Relaxed surfaces of BaLa4Si3 (I4/mcm)

Miller indices refer to the conventional cell with roughly a = 8.2 Å, c = 14.5 Å. A slab's termination, or an adsorbate's site, needn't be the most stable one. Unless it was free, the lattice is the bulk crystal's, which may come from another functional.

A (100) slab (6 Ba, 24 La and 18 Si atoms), relaxed in r2SCAN:
48
Lattice="8.1623 0 0 0 14.1605 0 0 0 26.8767" pbc="T T F"
La 2.566 2.217 8.229
La 5.596 4.864 8.229
La 5.596 9.297 8.229
La 2.566 11.944 8.229
Si 4.564 0 8.625
Si 3.598 7.08 8.625
Ba 7.767 0 8.657
Ba 0.395 7.08 8.657
Si 0 3.54 9.543
Si 0 10.62 9.543
Si 2.867 0 10.281
Si 5.295 7.08 10.281
La 5.472 2.094 10.805
La 2.69 4.986 10.805
La 2.69 9.175 10.805
La 5.472 12.066 10.805
La 1.366 2.078 11.985
La 6.796 5.002 11.985
La 6.796 9.159 11.985
La 1.366 12.082 11.985
Si 7.299 0 12.516
Si 0.863 7.08 12.516
Ba 4.081 0 13.438
Si 4.081 3.54 13.438
Ba 4.081 7.08 13.438
Si 4.081 10.62 13.438
Si 0.863 0 14.36
Si 7.299 7.08 14.36
La 6.796 2.078 14.892
La 1.366 5.002 14.892
La 1.366 9.159 14.892
La 6.796 12.082 14.892
La 2.69 2.094 16.072
La 5.472 4.986 16.072
La 5.472 9.175 16.072
La 2.69 12.066 16.072
Si 5.295 0 16.596
Si 2.867 7.08 16.596
Si 0 3.54 17.333
Si 0 10.62 17.333
Ba 0.395 0 18.219
Ba 7.767 7.08 18.219
Si 3.598 0 18.252
Si 4.564 7.08 18.252
La 5.596 2.217 18.648
La 2.566 4.864 18.648
La 2.566 9.297 18.648
La 5.596 11.944 18.648

A (112) slab (6 Ba, 24 La and 18 Si atoms), relaxed in r2SCAN:
48
Lattice="9.1346 0 0 0 11.5432 0 0 0 29.2207" pbc="T T F"
Ba 5.749 0.079 7.687
La 2.043 6.657 8.856
La 7.331 8.36 8.881
La 1.791 10.644 8.891
Si 4.291 8.783 9.077
Si 3.58 1.587 9.902
La 6.331 3.125 10.01
Si 3.463 4.073 10.016
Si 8.083 11.48 10.126
Si 8.273 5.758 10.277
La 0.629 2.862 10.438
Si 2.777 8.681 11.017
La 5.23 6.64 11.31
La 5.237 10.719 11.376
La 8.813 8.657 11.742
Ba 2.029 0.015 12.521
Ba 2.005 5.78 12.457
La 3.984 2.912 12.929
La 7.52 0.844 13.268
La 7.513 4.913 13.321
Si 0.768 2.874 13.606
La 2.933 8.654 14.36
Si 4.585 0.011 14.61
Si 4.585 5.761 14.61
Si 0.018 7.428 14.61
Si 0.018 9.897 14.61
La 6.238 8.654 14.861
Si 8.403 2.874 15.615
La 1.657 4.913 15.9
La 1.65 0.844 15.952
La 5.186 2.912 16.291
Ba 7.142 0.015 16.7
Ba 7.165 5.78 16.763
La 0.357 8.657 17.478
La 3.933 10.719 17.845
La 3.94 6.64 17.911
Si 6.394 8.681 18.204
La 8.541 2.862 18.782
Si 0.898 5.758 18.944
Si 1.088 11.48 19.095
La 2.839 3.125 19.211
Si 5.708 4.073 19.205
Si 5.59 1.587 19.319
Si 4.879 8.783 20.143
La 1.839 8.36 20.34
La 7.38 10.644 20.33
La 7.128 6.657 20.365
Ba 3.422 0.079 21.533

A (102) slab (8 Ba, 32 La and 24 Si atoms), relaxed in r2SCAN with the first 32 atoms held:
64
Lattice="8.1623 0 0 0 21.6105 0 0 0 25.0639" pbc="T T F"
La 5.538 6.811 10.574
Si 4.954 9.938 10.623
La 2.624 17.617 10.574
Si 3.208 20.743 10.623
La 1.457 1.822 11.051
La 6.705 12.628 11.051
Si 4.081 3.876 11.195
Ba 0 9.279 11.195
Si 4.081 14.681 11.195
Ba 0 20.084 11.195
La 1.457 5.93 11.339
La 6.705 16.735 11.339
La 5.538 0.941 11.815
Si 3.208 8.619 11.767
La 2.624 11.746 11.815
Si 4.954 19.425 11.767
La 6.705 3.729 13.248
La 1.457 14.534 13.248
Si 7.289 6.855 13.297
Si 0.873 17.661 13.297
La 5.538 9.545 13.725
La 2.624 20.35 13.725
Si 0 0.793 13.869
Ba 4.081 6.196 13.869
Si 0 11.599 13.869
Ba 4.081 17.001 13.869
La 2.624 2.847 14.013
La 5.538 13.652 14.013
Si 0.873 5.537 14.441
Si 7.289 16.342 14.441
La 1.457 8.663 14.49
La 6.705 19.469 14.49
Ba 4.179 1.486 7.727
Ba 3.983 12.291 7.727
La 6.78 9.717 8.028
La 1.383 20.523 8.028
Si 0.877 2.048 8.069
Si 7.285 12.853 8.069
La 2.334 4.732 8.561
La 5.829 15.537 8.561
Si 0.055 6.943 8.758
La 2.616 8.844 8.769
Si 8.107 17.748 8.758
La 5.546 19.649 8.769
Si 7.239 0.837 9.145
La 6.836 3.956 9.08
Si 0.923 11.643 9.145
La 1.326 14.762 9.08
Si 5.004 3.832 15.919
Si 3.158 14.637 15.919
La 5.407 0.713 15.984
La 2.755 11.519 15.984
La 6.698 6.631 16.295
Si 4.136 8.532 16.306
La 1.465 17.436 16.295
Si 4.026 19.337 16.306
La 6.415 10.743 16.503
La 1.747 21.548 16.503
Si 3.204 2.621 16.994
La 2.698 5.757 17.036
Si 4.958 13.427 16.994
La 5.464 16.563 17.036
Ba 8.065 3.184 17.337
Ba 0.098 13.989 17.337
